Relaxed point defects in Ti7GeO16 (Pc)

Each is one defect in a periodic cell, named by the atoms that it adds and removes. Nearby atoms may have rearranged, and its site needn't be the most stable one. Unless it was free, the lattice is the bulk crystal's, which may come from another functional.

One O vacancy (Ge4O63Ti28, charge +2), loosely relaxed in r2SCAN:
95
Lattice="-5.7689 0 -6.9707 0 -9.7583 0 -8.4469 0 6.9909" pbc="T T T"
O -5.818 -8.882 -5.359
O -5.855 -4.046 -5.339
Ti -4.998 -2.418 -4.751
Ge -5.004 -7.31 -4.7
O -6.792 -6.504 -4.568
O -6.834 -1.562 -4.584
O -4.523 -5.735 -3.786
O -8.087 -4.025 -3.771
O -4.543 -0.806 -3.787
O -8.108 -8.896 -3.747
Ti -6.431 -9.756 -3.512
Ti -6.43 -4.84 -3.506
O -5.489 -8.121 -2.981
O -9.011 -6.433 -3.017
O -5.497 -3.255 -2.921
O -9.079 -1.593 -2.948
O -2.972 -8.93 -1.907
O -10.05 -4.101 -1.874
O -2.974 -4.044 -1.875
O -6.507 -0.876 -1.874
O -10.073 -8.915 -1.774
O -6.541 -5.726 -1.845
Ti -9.147 -7.235 -1.443
Ti -9.124 -2.508 -1.328
Ti -2.075 -2.42 -1.308
Ti -2.1 -7.376 -1.153
Ti -5.609 -7.315 -1.243
Ge -5.691 -2.457 -1.224
O -3.956 -6.493 -1.054
O -7.454 -3.274 -1.08
O -11.153 -1.738 -1.141
O -4.001 -1.651 -1.095
O -7.551 -8.168 -1.038
O -10.982 -6.594 -0.967
O -12.304 -8.966 -0.265
O -5.226 -8.948 -0.287
O -1.646 -5.718 -0.262
O -12.307 -4.049 -0.293
O -5.209 -4.024 -0.298
O -8.82 -0.819 -0.28
O -1.669 -0.828 -0.295
O -8.75 -5.78 -0.246
Ti -10.76 -0.259 -0.227
Ti -3.539 -4.836 -0.085
Ti -3.592 -0.075 -0.119
Ti -7.124 -9.743 -0.042
Ti -14.184 -4.947 0.008
Ti -10.637 -4.871 -0.048
Ti -7.069 -4.949 0.01
O -2.637 -8.177 0.526
O -9.715 -3.276 0.522
O -2.624 -3.248 0.532
O -13.271 -1.646 0.497
O -6.175 -1.64 0.495
O -13.263 -6.521 0.59
O -6.168 -6.514 0.594
O -7.193 -8.881 1.607
O -10.731 -5.693 1.644
O -3.637 -5.685 1.595
O -7.192 -4.05 1.645
O -10.747 -0.807 1.577
O -3.664 -0.799 1.617
Ti -2.735 -7.296 2.176
Ti -9.838 -2.417 2.199
Ti -6.312 -2.411 2.218
Ti -2.742 -2.407 2.196
Ge -6.37 -7.32 2.289
O -11.725 -8.083 2.386
O -4.666 -8.105 2.435
O -8.143 -6.509 2.442
O -11.736 -3.231 2.402
O -4.628 -3.241 2.406
O -8.166 -1.58 2.395
Ti -9.922 -7.168 2.554
O -9.428 -8.91 3.141
O -5.865 -5.748 3.204
O -9.436 -4.039 3.213
O -5.884 -0.8 3.207
Ti -11.334 -9.733 3.375
Ti -4.221 -9.701 3.401
Ti -11.383 -4.777 3.409
Ti -4.25 -4.835 3.351
Ti -7.754 -4.834 3.478
Ti -7.761 -0.02 3.466
O -6.834 -8.138 4.012
O -10.409 -1.589 4.004
O -10.389 -6.42 4.115
O -6.85 -3.26 4.058
O -7.83 -5.73 5.139
O -7.856 -0.89 5.104
Ti -6.942 -7.337 5.742
Ge -7.11 -2.507 5.748
O -8.836 -8.179 5.898
O -8.833 -3.287 5.906
Ti -8.439 -9.745 6.955

One Ti vacancy (Ge4O64Ti27, charge -4), loosely relaxed in r2SCAN:
95
Lattice="-5.7689 0 -6.9707 0 -9.7583 0 -8.4469 0 6.9909" pbc="T T T"
O -5.836 -8.907 -5.415
O -5.841 -4.038 -5.362
Ti -5.005 -2.426 -4.751
Ge -5.044 -7.335 -4.679
O -6.824 -6.516 -4.568
O -6.827 -1.599 -4.58
O -8.115 -8.931 -3.784
O -4.537 -5.739 -3.796
O -8.087 -4.05 -3.781
O -4.526 -0.834 -3.782
Ti -6.37 -9.681 -3.474
Ti -6.406 -4.884 -3.462
O -5.49 -8.188 -3.092
O -9.069 -6.489 -2.947
O -5.513 -3.248 -2.903
O -9.071 -1.606 -2.948
O -10.118 -8.941 -1.89
O -2.98 -8.947 -1.893
O -6.624 -5.589 -1.876
O -10.053 -4.062 -1.871
O -2.957 -4.05 -1.902
O -6.485 -0.866 -1.857
Ti -9.174 -7.317 -1.258
Ti -2.233 -7.269 -1.267
Ti -9.125 -2.421 -1.254
Ti -2.101 -2.436 -1.274
Ge -5.713 -2.448 -1.2
O -7.623 -8.214 -1.106
O -3.855 -6.426 -1.064
O -4.004 -1.66 -1.077
O -11.116 -1.646 -1.068
O -11.087 -6.494 -1.036
O -7.484 -3.214 -1.049
O -12.315 -8.954 -0.286
O -1.614 -5.676 -0.268
O -12.29 -4.019 -0.29
O -5.205 -4.019 -0.294
O -8.769 -0.82 -0.281
O -1.641 -0.842 -0.31
O -5.204 -9.06 -0.171
O -8.77 -5.717 -0.247
Ti -6.986 -9.589 -0.098
Ti -6.953 -5.096 -0.09
Ti -10.609 -4.869 -0.097
Ti -3.556 -4.923 -0.109
Ti -10.617 -0.055 -0.134
Ti -3.6 -0.004 -0.119
Ti -14.173 -4.916 -0.008
O -9.773 -8.15 0.546
O -2.643 -8.152 0.538
O -2.61 -3.252 0.526
O -6.196 -1.668 0.523
O -13.276 -1.637 0.515
O -13.283 -6.515 0.614
O -9.74 -3.258 0.558
O -6.204 -6.48 0.726
O -10.741 -5.683 1.613
O -3.633 -5.698 1.614
O -10.762 -0.822 1.61
O -3.637 -0.836 1.608
O -7.19 -8.874 1.651
O -7.193 -4.066 1.666
Ti -9.859 -7.308 2.201
Ti -2.764 -7.33 2.211
Ti -6.311 -2.472 2.179
Ti -9.896 -2.432 2.228
Ti -2.716 -2.426 2.193
Ge -6.36 -7.313 2.337
O -11.764 -8.113 2.398
O -4.674 -8.119 2.441
O -11.746 -3.268 2.436
O -4.628 -3.271 2.422
O -8.2 -1.602 2.416
O -8.168 -6.513 2.487
O -9.44 -8.938 3.203
O -9.433 -4.054 3.225
O -5.89 -0.822 3.19
O -5.862 -5.733 3.258
Ti -4.219 -9.752 3.379
Ti -11.343 -9.708 3.391
Ti -11.331 -4.905 3.42
Ti -4.186 -4.878 3.41
Ti -7.763 -0.037 3.42
Ti -7.735 -4.815 3.454
O -6.85 -8.13 4.019
O -10.403 -6.493 4.015
O -10.425 -1.601 4.028
O -6.852 -3.244 4.088
O -7.856 -5.7 5.143
O -7.83 -0.871 5.092
Ti -6.996 -7.331 5.754
Ge -7.035 -2.445 5.782
O -8.847 -8.148 5.903
O -8.811 -3.246 5.911
Ti -8.459 -9.703 6.895

One Ti vacancy (Ge4O64Ti27, charge -3, atomic moments summing to 0.8 μB), loosely relaxed in r2SCAN:
95
Lattice="-5.7689 0 -6.9707 0 -9.7583 0 -8.4469 0 6.9909" pbc="T T T"
O -5.836 -8.907 -5.403
O -5.832 -4.032 -5.364
Ti -4.976 -2.435 -4.759
Ge -5.029 -7.319 -4.735
O -6.836 -1.612 -4.584
O -6.789 -6.572 -4.506
O -8.088 -8.947 -3.766
O -4.526 -5.737 -3.81
O -8.084 -4.062 -3.781
O -4.559 -0.782 -3.776
Ti -6.471 -0.053 -3.545
Ti -6.388 -4.878 -3.449
O -5.497 -8.124 -3.042
O -9.067 -6.497 -2.945
O -5.507 -3.241 -2.901
O -9.068 -1.611 -2.95
O -10.113 -8.94 -1.89
O -3.009 -8.939 -1.902
O -6.613 -5.593 -1.866
O -10.051 -4.061 -1.866
O -2.954 -4.049 -1.895
O -6.496 -0.864 -1.88
Ti -9.174 -7.316 -1.251
Ti -2.225 -7.272 -1.269
Ti -2.096 -2.43 -1.273
Ti -9.125 -2.415 -1.243
Ge -5.712 -2.448 -1.198
O -7.615 -8.205 -1.107
O -3.853 -6.43 -1.065
O -7.48 -3.208 -1.056
O -4.009 -1.659 -1.076
O -11.115 -1.639 -1.068
O -11.087 -6.488 -1.04
O -12.315 -8.942 -0.284
O -1.608 -5.684 -0.258
O -12.289 -4.009 -0.294
O -5.205 -4.017 -0.289
O -8.768 -0.815 -0.282
O -1.641 -0.834 -0.312
O -5.21 -9.057 -0.181
O -8.767 -5.714 -0.245
Ti -6.988 -9.58 -0.094
Ti -6.955 -5.095 -0.086
Ti -10.617 -4.872 -0.095
Ti -3.559 -4.925 -0.124
Ti -10.619 -0.05 -0.127
Ti -3.602 -0.012 -0.119
O -2.641 -8.154 0.542
O -2.608 -3.253 0.522
O -6.194 -1.661 0.516
O -13.279 -1.634 0.522
O -9.777 -8.147 0.553
O -13.278 -6.501 0.597
O -9.735 -3.258 0.554
O -6.194 -6.478 0.73
O -7.184 -8.871 1.648
O -10.742 -5.683 1.617
O -3.618 -5.711 1.617
O -10.764 -0.824 1.612
O -3.634 -0.838 1.617
O -7.191 -4.064 1.661
Ti -9.851 -7.299 2.209
Ti -2.794 -7.322 2.197
Ti -6.323 -2.477 2.175
Ti -2.772 -2.47 2.188
Ti -9.884 -2.435 2.221
Ge -6.352 -7.317 2.339
O -11.792 -8.109 2.424
O -4.654 -8.123 2.441
O -11.738 -3.26 2.44
O -4.628 -3.279 2.419
O -8.195 -1.596 2.411
O -8.162 -6.51 2.481
O -9.443 -8.933 3.206
O -9.43 -4.048 3.223
O -5.893 -0.823 3.191
O -5.858 -5.736 3.255
Ti -11.33 -9.724 3.389
Ti -11.323 -4.902 3.422
Ti -4.182 -4.885 3.434
Ti -7.771 -0.033 3.424
Ti -4.235 -0.021 3.397
Ti -7.734 -4.811 3.458
O -6.843 -8.133 4.016
O -10.399 -6.491 4.019
O -10.43 -1.597 4.027
O -6.851 -3.241 4.086
O -7.857 -5.696 5.136
O -7.83 -0.867 5.093
Ti -6.99 -7.329 5.741
Ge -7.029 -2.436 5.777
O -8.849 -8.146 5.9
O -8.811 -3.238 5.91
Ti -8.455 -9.694 6.89
Ti -8.407 -4.901 6.945

One Ge vacancy (Ge3O64Ti28, charge -4), loosely relaxed in r2SCAN:
95
Lattice="-5.7689 0 -6.9707 0 -9.7583 0 -8.4469 0 6.9909" pbc="T T T"
O -5.964 -9.086 -5.38
O -5.852 -4.051 -5.343
Ti -8.46 -2.472 -4.71
Ti -4.985 -2.455 -4.676
O -6.976 -6.437 -4.538
O -6.86 -1.643 -4.526
O -8.121 -8.917 -3.763
O -8.094 -4.062 -3.756
O -4.53 -0.823 -3.777
O -4.526 -5.581 -3.654
Ti -6.338 -9.628 -3.599
Ti -6.307 -5.012 -3.585
O -9.1 -6.501 -2.933
O -5.531 -3.22 -2.912
O -9.093 -1.609 -2.946
O -5.539 -8.183 -2.82
O -10.09 -8.947 -1.883
O -2.982 -8.928 -1.884
O -10.073 -4.064 -1.877
O -2.939 -4.059 -1.876
O -6.505 -0.844 -1.869
O -6.54 -5.72 -1.82
Ti -9.21 -7.335 -1.267
Ti -2.091 -7.332 -1.263
Ti -9.194 -2.443 -1.294
Ge -5.718 -2.425 -1.257
Ti -2.07 -2.442 -1.312
Ti -5.611 -7.33 -1.244
Ti -12.774 -7.259 -1.143
O -11.05 -6.49 -1.058
O -7.493 -3.245 -1.06
O -11.111 -1.648 -1.073
O -4.006 -1.646 -1.089
O -7.533 -8.161 -1.044
O -3.953 -6.484 -1.048
O -12.318 -8.949 -0.274
O -8.761 -5.694 -0.275
O -1.658 -5.71 -0.279
O -12.3 -4.009 -0.306
O -5.207 -4.004 -0.321
O -8.772 -0.833 -0.287
O -1.676 -0.838 -0.318
O -5.208 -8.951 -0.235
Ti -7.085 -9.748 -0.065
Ti -10.644 -4.858 -0.062
Ti -3.532 -4.832 -0.092
Ti -3.547 -0.063 -0.102
Ti -10.671 -0.041 -0.103
Ti -14.197 -9.74 0.012
Ti -14.173 -4.943 -0.009
Ti -7.071 -4.932 -0.039
O -13.259 -6.419 0.441
O -9.743 -8.159 0.519
O -2.656 -8.16 0.518
O -9.735 -3.267 0.544
O -2.619 -3.268 0.535
O -13.283 -1.653 0.528
O -6.174 -1.643 0.509
O -6.195 -6.502 0.607
O -7.163 -8.901 1.613
O -10.732 -5.688 1.612
O -3.677 -5.68 1.587
O -7.181 -4.041 1.62
O -10.743 -0.839 1.594
O -3.643 -0.826 1.603
Ti -9.946 -7.383 2.22
Ti -2.75 -7.305 2.183
Ti -9.848 -2.424 2.24
Ti -6.29 -2.441 2.247
Ge -6.398 -7.308 2.306
O -11.607 -8.187 2.431
O -4.697 -8.112 2.417
O -8.143 -6.503 2.431
O -11.732 -3.256 2.43
O -4.635 -3.267 2.422
O -8.167 -1.591 2.4
O -9.383 -8.961 3.232
O -5.862 -5.727 3.191
O -9.4 -4.039 3.2
O -5.858 -0.82 3.194
Ti -4.191 -9.703 3.348
Ti -11.327 -9.682 3.374
Ti -11.344 -4.924 3.405
Ti -7.756 -4.858 3.431
Ti -4.179 -4.889 3.394
Ti -7.719 -0.001 3.469
O -6.844 -8.124 4.005
O -10.395 -6.498 4.048
O -10.39 -1.63 4.017
O -6.836 -3.245 4.061
O -7.885 -5.686 5.078
O -7.817 -0.88 5.091
Ge -7.048 -2.449 5.77
O -8.856 -8.16 5.907
O -8.81 -3.233 5.893

One interstitial O atom (Ge4O65Ti28, charge -2), loosely relaxed in r2SCAN:
97
Lattice="-5.7689 0 -6.9707 0 -9.7583 0 -8.4469 0 6.9909" pbc="T T T"
O -5.819 -8.887 -5.369
O -5.838 -4.047 -5.325
Ge -5.025 -7.31 -4.698
Ti -4.939 -2.418 -4.729
O -6.767 -6.493 -4.58
O -6.855 -1.607 -4.544
O -8.094 -8.946 -3.798
O -4.525 -5.74 -3.777
O -4.539 -0.793 -3.774
O -8.094 -4.069 -3.718
Ti -6.401 -4.813 -3.484
Ti -6.443 -0.044 -3.53
Ti -10.047 -5.072 -3.407
O -5.482 -8.127 -2.998
O -8.903 -6.531 -2.971
O -5.506 -3.231 -2.878
O -9.071 -1.577 -2.947
O -10.133 -8.914 -1.865
O -2.979 -8.921 -1.891
O -10.052 -3.988 -1.861
O -6.523 -0.843 -1.852
O -10.939 -6.138 -1.813
O -6.481 -5.689 -1.842
O -2.958 -4.042 -1.835
Ti -5.621 -7.337 -1.271
Ti -2.045 -7.328 -1.292
Ti -9.143 -2.467 -1.32
Ti -2.099 -2.426 -1.283
Ti -12.489 -7.262 -1.162
Ti -9.329 -7.32 -1.175
Ge -5.71 -2.402 -1.162
O -7.489 -8.139 -1.145
O -3.95 -6.479 -1.051
O -7.446 -3.261 -1.068
O -11.108 -1.667 -1.066
O -4.005 -1.629 -1.062
O -12.312 -8.996 -0.293
O -5.235 -8.938 -0.276
O -8.73 -5.682 -0.293
O -1.638 -5.701 -0.272
O -12.291 -4.044 -0.278
O -5.198 -3.996 -0.254
O -8.78 -0.927 -0.295
O -1.666 -0.815 -0.276
Ti -10.638 -4.953 -0.141
Ti -10.65 -0.12 -0.09
Ti -3.572 -0.012 -0.074
Ti -7.257 -9.624 -0.015
Ti -7.051 -4.915 0.01
Ti -3.541 -4.864 -0.05
O -10.866 -6.977 0.112
O -2.64 -8.154 0.525
O -13.28 -1.644 0.524
O -6.21 -1.594 0.532
O -9.289 -8.485 0.561
O -13.284 -6.51 0.585
O -6.194 -6.534 0.555
O -9.753 -3.294 0.551
O -2.628 -3.26 0.567
O -3.626 -5.695 1.638
O -7.257 -3.991 1.617
O -10.774 -0.846 1.62
O -3.679 -0.832 1.61
O -7.073 -8.927 1.708
O -10.663 -5.496 1.76
Ti -9.956 -7.294 1.971
Ti -2.71 -7.291 2.208
Ti -9.834 -2.474 2.199
Ti -6.279 -2.429 2.247
Ge -6.395 -7.308 2.28
Ti -2.808 -2.486 2.262
O -11.758 -8.094 2.385
O -4.667 -8.084 2.436
O -8.198 -6.523 2.383
O -8.195 -1.551 2.438
O -4.642 -3.29 2.48
O -11.735 -3.229 2.495
O -5.959 -5.662 2.973
O -9.452 -8.899 3.17
O -9.402 -3.991 3.311
O -5.874 -0.823 3.252
Ti -11.291 -9.718 3.409
Ti -4.244 -9.698 3.369
Ti -7.805 -9.727 3.483
Ti -11.306 -4.915 3.458
Ti -7.778 -4.882 3.478
O -6.831 -8.082 4.04
O -10.393 -6.498 4.044
O -6.853 -3.273 4.084
O -10.418 -1.568 4.059
O -7.814 -5.733 5.147
O -7.847 -0.883 5.12
Ge -7.041 -2.467 5.772
O -8.815 -8.161 5.894
O -8.818 -3.258 5.945
Ti -8.441 -9.714 6.918
Ti -8.418 -4.912 6.967

One interstitial O atom (Ge4O65Ti28, charge -1, atomic moments summing to 0.9 μB), loosely relaxed in r2SCAN:
97
Lattice="-5.7689 0 -6.9707 0 -9.7583 0 -8.4469 0 6.9909" pbc="T T T"
O -5.822 -8.886 -5.358
O -5.842 -4.043 -5.322
Ge -5.022 -7.309 -4.694
Ti -4.935 -2.424 -4.727
O -6.776 -6.499 -4.566
O -6.844 -1.593 -4.551
O -8.094 -8.938 -3.782
O -4.526 -5.741 -3.775
O -4.54 -0.796 -3.768
O -8.085 -4.059 -3.736
Ti -9.982 -4.978 -3.482
Ti -6.398 -4.822 -3.49
Ti -6.433 -0.031 -3.519
O -5.486 -8.124 -2.984
O -8.937 -6.508 -2.966
O -5.503 -3.238 -2.885
O -9.066 -1.579 -2.948
O -10.121 -8.914 -1.859
O -2.98 -8.923 -1.885
O -10.029 -3.995 -1.87
O -6.505 -0.858 -1.851
O -11.081 -6.129 -1.793
O -6.496 -5.696 -1.838
O -2.955 -4.05 -1.846
Ti -5.618 -7.321 -1.257
Ti -2.052 -7.329 -1.283
Ti -9.154 -2.436 -1.3
Ti -2.087 -2.432 -1.296
Ti -12.61 -7.301 -1.183
Ti -9.276 -7.327 -1.234
Ge -5.697 -2.429 -1.175
O -7.511 -8.155 -1.101
O -7.454 -3.255 -1.06
O -11.098 -1.656 -1.054
O -3.999 -1.639 -1.067
O -3.952 -6.484 -1.05
O -12.328 -9.006 -0.284
O -5.224 -8.939 -0.281
O -8.749 -5.696 -0.298
O -1.646 -5.705 -0.265
O -12.296 -4.032 -0.275
O -5.198 -4.01 -0.265
O -8.761 -0.883 -0.28
O -1.665 -0.819 -0.281
O -10.914 -6.95 -0.09
Ti -10.651 -4.916 -0.141
Ti -3.536 -4.857 -0.059
Ti -10.649 -0.089 -0.065
Ti -3.559 -0.029 -0.09
Ti -7.158 -9.686 -0.026
Ti -7.069 -4.913 0.002
O -2.635 -8.159 0.526
O -13.279 -1.643 0.529
O -6.182 -1.614 0.528
O -9.435 -8.42 0.639
O -13.296 -6.502 0.593
O -6.191 -6.523 0.571
O -9.748 -3.294 0.554
O -2.621 -3.259 0.56
O -3.616 -5.693 1.628
O -7.23 -4.019 1.634
O -10.775 -0.851 1.631
O -3.667 -0.826 1.612
O -7.102 -8.922 1.673
O -10.662 -5.549 1.737
Ti -9.904 -7.299 2.072
Ti -2.714 -7.304 2.197
Ti -9.841 -2.467 2.205
Ti -2.772 -2.452 2.237
Ge -6.382 -7.317 2.282
Ti -6.278 -2.44 2.256
O -11.755 -8.092 2.376
O -4.664 -8.094 2.432
O -8.165 -6.516 2.414
O -8.185 -1.573 2.429
O -4.624 -3.286 2.463
O -11.732 -3.244 2.483
O -5.906 -5.683 3.042
O -9.448 -8.905 3.217
O -5.873 -0.824 3.238
O -9.404 -4.003 3.3
Ti -11.303 -9.715 3.409
Ti -4.238 -9.706 3.377
Ti -11.308 -4.913 3.447
Ti -7.797 -9.753 3.472
Ti -7.775 -4.862 3.491
O -6.84 -8.103 4.024
O -10.396 -6.501 4.048
O -6.838 -3.267 4.088
O -10.418 -1.573 4.051
O -7.875 -5.723 5.147
O -7.844 -0.883 5.117
Ge -7.03 -2.454 5.775
O -8.81 -8.158 5.906
O -8.81 -3.251 5.94
Ti -8.437 -9.728 6.941
Ti -8.431 -4.908 6.968

One interstitial O atom (Ge4O65Ti28, charge -3, atomic moments summing to 0.9 μB), loosely relaxed in r2SCAN:
97
Lattice="-5.7689 0 -6.9707 0 -9.7583 0 -8.4469 0 6.9909" pbc="T T T"
O -5.82 -8.895 -5.36
O -5.841 -4.042 -5.328
Ge -5.029 -7.314 -4.687
Ti -4.941 -2.42 -4.729
O -6.773 -6.497 -4.571
O -6.858 -1.611 -4.537
O -8.089 -8.952 -3.794
O -4.528 -5.735 -3.771
O -4.535 -0.794 -3.768
O -8.092 -4.071 -3.721
Ti -6.397 -4.815 -3.49
Ti -6.434 -0.046 -3.535
Ti -10.046 -5.075 -3.405
O -5.482 -8.126 -2.991
O -8.899 -6.534 -2.972
O -5.508 -3.23 -2.874
O -9.072 -1.584 -2.943
O -10.13 -8.922 -1.868
O -2.975 -8.924 -1.892
O -10.053 -3.987 -1.869
O -6.521 -0.841 -1.85
O -10.937 -6.148 -1.827
O -6.48 -5.687 -1.845
O -2.96 -4.044 -1.838
Ti -5.625 -7.336 -1.262
Ti -2.044 -7.325 -1.287
Ti -9.157 -2.465 -1.307
Ti -2.093 -2.426 -1.28
Ti -9.337 -7.315 -1.169
Ge -5.713 -2.406 -1.161
O -7.486 -8.134 -1.146
Ti -12.495 -7.246 -1.149
O -3.951 -6.481 -1.052
O -7.452 -3.257 -1.071
O -11.112 -1.67 -1.066
O -4.008 -1.63 -1.062
O -12.308 -9.004 -0.276
O -5.227 -8.936 -0.276
O -8.727 -5.679 -0.291
O -1.639 -5.698 -0.272
O -12.304 -4.048 -0.289
O -5.195 -4 -0.257
O -8.77 -0.927 -0.285
O -1.661 -0.81 -0.271
Ti -10.638 -4.963 -0.154
Ti -3.534 -4.866 -0.053
Ti -10.651 -0.112 -0.1
Ti -3.562 -0.017 -0.081
Ti -7.247 -9.624 -0.026
Ti -14.169 -4.923 -0.011
Ti -7.05 -4.915 0.005
O -10.875 -6.982 0.113
O -2.638 -8.151 0.526
O -13.282 -1.647 0.529
O -6.205 -1.597 0.529
O -9.284 -8.48 0.56
O -13.298 -6.508 0.612
O -6.195 -6.533 0.559
O -9.762 -3.289 0.551
O -2.632 -3.256 0.568
O -3.628 -5.695 1.636
O -7.259 -3.988 1.606
O -10.772 -0.846 1.621
O -3.676 -0.831 1.61
O -7.069 -8.934 1.699
O -10.67 -5.494 1.756
Ti -9.958 -7.296 1.968
Ti -2.716 -7.295 2.212
Ti -9.837 -2.47 2.198
Ti -6.284 -2.431 2.25
Ge -6.403 -7.312 2.286
Ti -2.811 -2.488 2.267
O -11.761 -8.094 2.393
O -4.665 -8.082 2.434
O -8.202 -6.523 2.378
O -8.193 -1.555 2.441
O -4.644 -3.291 2.477
O -11.736 -3.228 2.493
O -5.962 -5.655 2.967
O -9.445 -8.9 3.173
O -9.406 -3.988 3.309
O -5.868 -0.829 3.25
Ti -11.278 -9.717 3.401
Ti -4.24 -9.697 3.371
Ti -7.79 -9.721 3.48
Ti -11.301 -4.914 3.456
Ti -7.78 -4.88 3.474
O -6.829 -8.08 4.027
O -10.398 -6.501 4.04
O -6.855 -3.27 4.08
O -10.415 -1.572 4.061
O -7.833 -5.722 5.133
O -7.844 -0.875 5.122
Ge -7.044 -2.468 5.771
O -8.816 -8.149 5.904
O -8.824 -3.245 5.946
Ti -8.424 -9.709 6.915

One interstitial Ti atom (Ge4O64Ti29, charge +4), loosely relaxed in r2SCAN:
97
Lattice="-5.7689 0 -6.9707 0 -9.7583 0 -8.4469 0 6.9909" pbc="T T T"
O -5.874 -8.878 -5.348
O -5.866 -4.039 -5.324
Ti -4.948 -2.439 -4.745
O -6.829 -1.6 -4.596
Ge -5.239 -7.307 -4.532
O -6.878 -6.461 -4.517
O -8.119 -8.93 -3.772
O -4.559 -5.747 -3.752
O -4.558 -0.819 -3.776
O -8.099 -4.03 -3.746
Ti -6.436 -4.786 -3.471
Ti -6.475 -0.071 -3.515
O -9.057 -1.585 -2.974
O -5.561 -8.165 -2.924
O -9.08 -6.496 -2.937
O -5.478 -3.235 -2.917
O -10.091 -8.925 -1.858
O -2.989 -8.935 -1.91
O -10.066 -4.064 -1.876
O -2.958 -4.073 -1.896
O -6.507 -0.887 -1.863
O -6.537 -5.71 -1.834
Ti -9.111 -2.463 -1.357
Ti -9.158 -7.316 -1.301
Ti -2.105 -2.445 -1.287
Ti -5.63 -7.302 -1.22
Ti -2.163 -7.337 -1.222
Ge -5.666 -2.445 -1.223
O -7.528 -8.165 -1.064
O -3.942 -6.486 -1.082
O -7.446 -3.265 -1.088
O -11.11 -1.672 -1.104
O -3.976 -1.646 -1.1
O -11.18 -6.522 -0.98
O -5.221 -8.937 -0.278
O -12.276 -8.842 -0.268
O -8.768 -5.71 -0.277
O -1.639 -5.712 -0.277
O -12.322 -4.02 -0.286
O -5.194 -4.009 -0.301
O -8.774 -0.833 -0.301
O -1.662 -0.825 -0.3
Ti -10.583 -0.194 -0.163
Ti -3.552 -4.843 -0.075
Ti -10.596 -4.72 -0.131
Ti -3.571 -0.057 -0.101
Ti -0.022 -9.755 -0.02
Ti -7.069 -9.726 -0.036
Ti -7.09 -4.92 -0.038
Ti -0.027 -4.85 -0.02
O -2.628 -8.166 0.507
O -2.605 -3.271 0.513
O -9.696 -3.237 0.523
O -13.263 -1.6 0.514
O -6.15 -1.628 0.486
O -9.843 -8.121 0.637
O -6.141 -6.493 0.56
Ti -11.579 -7.349 0.723
O -13.309 -6.522 0.659
O -7.184 -8.866 1.594
O -10.742 -5.794 1.562
O -3.642 -5.698 1.604
O -7.167 -4.038 1.641
O -10.765 -0.822 1.615
O -3.66 -0.834 1.594
Ge -6.292 -7.31 2.22
Ti -2.789 -7.335 2.182
Ti -9.875 -2.434 2.229
Ti -6.229 -2.426 2.183
Ti -2.743 -2.433 2.186
O -11.866 -8.097 2.433
O -4.64 -8.123 2.378
O -8.034 -6.459 2.408
O -11.72 -3.305 2.402
O -4.604 -3.274 2.406
O -8.165 -1.622 2.378
Ti -9.591 -7.309 2.493
O -9.409 -8.966 3.247
O -5.851 -5.762 3.217
O -9.437 -4.08 3.182
O -5.879 -0.82 3.185
Ti -4.206 -9.713 3.398
Ti -11.347 -4.889 3.433
Ti -4.207 -4.91 3.37
Ti -7.702 -4.718 3.424
Ti -7.723 -0.138 3.42
Ti -11.341 -0.042 3.428
O -6.812 -8.173 3.895
O -10.365 -6.504 4.03
O -10.414 -1.618 4.01
O -6.825 -3.217 4.074
O -7.911 -5.666 5.095
O -7.82 -0.85 5.131
Ti -7.204 -7.311 5.406
Ge -7.051 -2.445 5.776
O -8.842 -8.165 5.864
O -8.814 -3.242 5.918
